Relaxed surfaces of Co2AlGe2 (P-3m1)

Miller indices refer to the conventional cell with roughly a = 4.1 Å, c = 4.8 Å. A slab's termination, or an adsorbate's site, needn't be the most stable one. Unless it was free, the lattice is the bulk crystal's, which may come from another functional.

A (0001) slab (2 Al, 4 Co and 4 Ge atoms), relaxed in r2SCAN:
10
Lattice="4.0231 0 0 -2.0116 3.4841 0 0 0 21.9832" pbc="T T F"
Ge 0 2.323 7.049
Co 2.012 1.161 7.867
Al 0 0 8.517
Co 0 2.323 9.416
Ge 2.012 1.161 10.211
Ge 0 2.323 11.772
Co 2.012 1.161 12.567
Al 0 0 13.467
Co 0 2.323 14.116
Ge 2.012 1.161 14.934

A (0001) slab with H added as an adsorbate (6 Al, 12 Co, 12 Ge and 1 H atoms), relaxed in r2SCAN with the first 15 atoms held:
31
Lattice="0 6.9683 0 -6.0347 3.4841 0 0 0 21.9832" pbc="T T F"
Ge -4.023 2.323 5.799
Ge 0 2.323 5.799
Ge -2.012 5.807 5.799
Co -2.012 1.161 6.617
Co -4.023 4.646 6.617
Co 0 4.646 6.617
Al 0 0 7.267
Al -2.012 3.484 7.267
Al -4.023 6.968 7.267
Co -4.023 2.323 8.166
Co 0 2.323 8.166
Co -2.012 5.807 8.166
Ge -2.012 1.161 8.961
Ge -4.023 4.646 8.961
Ge 0 4.646 8.961
Ge -4.023 2.336 10.515
Ge -0.001 2.321 10.514
Ge -2.011 5.805 10.514
Co -4.023 4.639 11.334
Co -6.019 8.137 11.316
Co -2.028 8.137 11.316
Al -4.023 6.982 12.128
Al -2.017 3.48 12.165
Al -6.029 10.448 12.165
Co -0.001 2.313 12.871
Co -2.01 5.797 12.871
Co -4.023 9.272 12.921
Ge -0.024 4.61 13.663
Ge -4.023 4.759 13.693
Ge -1.988 8.094 13.663
H -4.023 3.012 14.314

A (0001) slab with H added as an adsorbate (6 Al, 12 Co, 12 Ge and 1 H atoms), relaxed in r2SCAN with the first 15 atoms held:
31
Lattice="0 6.9683 0 -6.0347 3.4841 0 0 0 21.9832" pbc="T T F"
Ge -4.023 2.323 5.799
Ge 0 2.323 5.799
Ge -2.012 5.807 5.799
Co -2.012 1.161 6.617
Co -4.023 4.646 6.617
Co 0 4.646 6.617
Al 0 0 7.267
Al -2.012 3.484 7.267
Al -4.023 6.968 7.267
Co -4.023 2.323 8.166
Co 0 2.323 8.166
Co -2.012 5.807 8.166
Ge -2.012 1.161 8.961
Ge -4.023 4.646 8.961
Ge 0 4.646 8.961
Ge -4.023 2.322 10.516
Ge 0 2.323 10.516
Ge -2.011 5.807 10.516
Co -2.012 1.161 11.304
Co 0 4.646 11.304
Co -4.023 4.646 11.358
Al -6.025 3.49 12.256
Al -2.021 3.49 12.256
Al -4.023 6.957 12.256
Co -0.018 2.333 12.821
Co -1.993 5.818 12.821
Co -4.023 9.27 12.821
Ge -2.012 1.161 13.687
Ge 0 4.646 13.687
Ge -4.023 4.646 13.771
H -4.023 4.646 15.304

A (0001) slab with CO added as an adsorbate (6 Al, 1 C, 12 Co, 12 Ge and 1 O atoms), relaxed in r2SCAN with the first 15 atoms held:
32
Lattice="0 6.9683 0 -6.0347 3.4841 0 0 0 21.9832" pbc="T T F"
Ge -4.023 2.323 5.799
Ge 0 2.323 5.799
Ge -2.012 5.807 5.799
Co -2.012 1.161 6.617
Co -4.023 4.646 6.617
Co 0 4.646 6.617
Al 0 0 7.267
Al -2.012 3.484 7.267
Al -4.023 6.968 7.267
Co -4.023 2.323 8.166
Co 0 2.323 8.166
Co -2.012 5.807 8.166
Ge -2.012 1.161 8.961
Ge -4.023 4.646 8.961
Ge 0 4.646 8.961
Ge 0 2.322 10.502
Ge -2.012 5.807 10.502
Ge -4.024 9.29 10.522
Co -4.023 4.606 11.333
Co -6.002 8.147 11.333
Co -2.045 8.148 11.333
Al -2.043 3.465 12.139
Al -4.023 7.003 12.141
Al -6.004 10.433 12.14
Co 0.001 2.321 12.815
Co -2.012 5.807 12.814
Co -4.024 9.29 13.041
Ge -1.845 1.065 13.695
Ge -0.169 4.547 13.696
Ge -4.023 4.835 13.695
C -4.029 9.281 14.784
O -4.03 9.28 15.939

A (0001) slab (6 Al, 12 Co and 12 Ge atoms), relaxed in HSE06+D4 with the first 15 atoms held:
30
Lattice="0 6.9683 0 -6.0347 3.4841 0 0 0 21.9832" pbc="T T F"
Ge -4.023 2.323 5.799
Ge 0 2.323 5.799
Ge -2.012 5.807 5.799
Co -2.012 1.161 6.617
Co -4.023 4.646 6.617
Co 0 4.646 6.617
Al 0 0 7.267
Al -2.012 3.484 7.267
Al -4.023 6.968 7.267
Co -4.023 2.323 8.166
Co 0 2.323 8.166
Co -2.012 5.807 8.166
Ge -2.012 1.161 8.961
Ge -4.023 4.646 8.961
Ge 0 4.646 8.961
Ge -4.023 2.323 10.478
Ge 0 2.323 10.478
Ge -2.012 5.807 10.478
Co -2.012 1.161 11.277
Co -4.023 4.646 11.277
Co 0 4.646 11.277
Al 0 0 12.107
Al -2.012 3.484 12.107
Al -4.023 6.968 12.107
Co -4.023 2.323 12.784
Co 0 2.323 12.784
Co -2.012 5.807 12.784
Ge -2.012 1.161 13.596
Ge -4.023 4.646 13.596
Ge 0 4.646 13.596

A (0001) slab with H added as an adsorbate (6 Al, 12 Co, 12 Ge and 1 H atoms), relaxed in HSE06+D4 with the first 15 atoms held:
31
Lattice="0 6.9683 0 -6.0347 3.4841 0 0 0 21.9832" pbc="T T F"
Ge -4.023 2.323 5.799
Ge 0 2.323 5.799
Ge -2.012 5.807 5.799
Co -2.012 1.161 6.617
Co -4.023 4.646 6.617
Co 0 4.646 6.617
Al 0 0 7.267
Al -2.012 3.484 7.267
Al -4.023 6.968 7.267
Co -4.023 2.323 8.166
Co 0 2.323 8.166
Co -2.012 5.807 8.166
Ge -2.012 1.161 8.961
Ge -4.023 4.646 8.961
Ge 0 4.646 8.961
Ge -4.023 2.328 10.475
Ge -0.002 2.313 10.472
Ge -2.01 5.797 10.472
Co -4.023 4.625 11.289
Co -6.021 8.123 11.272
Co -2.026 8.123 11.272
Al -4.023 6.979 12.016
Al -2.017 3.472 12.057
Al -6.03 10.441 12.057
Co -6.034 5.792 12.795
Co -2.012 5.792 12.795
Co -4.023 9.278 12.848
Ge -0.023 4.6 13.559
Ge -4.023 4.764 13.582
Ge -1.989 8.084 13.559
H -4.023 3.039 14.222

A (0001) slab with CO added as an adsorbate (6 Al, 1 C, 12 Co, 12 Ge and 1 O atoms), relaxed in HSE06+D4 with the first 15 atoms held:
32
Lattice="0 6.9683 0 -6.0347 3.4841 0 0 0 21.9832" pbc="T T F"
Ge -4.023 2.323 5.799
Ge 0 2.323 5.799
Ge -2.012 5.807 5.799
Co -2.012 1.161 6.617
Co -4.023 4.646 6.617
Co 0 4.646 6.617
Al 0 0 7.267
Al -2.012 3.484 7.267
Al -4.023 6.968 7.267
Co -4.023 2.323 8.166
Co 0 2.323 8.166
Co -2.012 5.807 8.166
Ge -2.012 1.161 8.961
Ge -4.023 4.646 8.961
Ge 0 4.646 8.961
Ge -4.023 2.323 10.476
Ge 0 2.323 10.463
Ge -2.012 5.807 10.463
Co -2.039 1.177 11.292
Co -4.023 4.613 11.292
Co -6.007 8.146 11.292
Al -6.002 3.465 12.028
Al -2.045 3.465 12.028
Al -4.023 7.007 12.028
Co 0 2.323 12.746
Co -2.012 5.807 12.746
Co -4.023 2.323 12.911
Ge -1.839 1.062 13.595
Ge -0.173 4.546 13.595
Ge -4.023 4.845 13.595
C -4.023 2.322 14.641
O -4.023 2.322 15.791
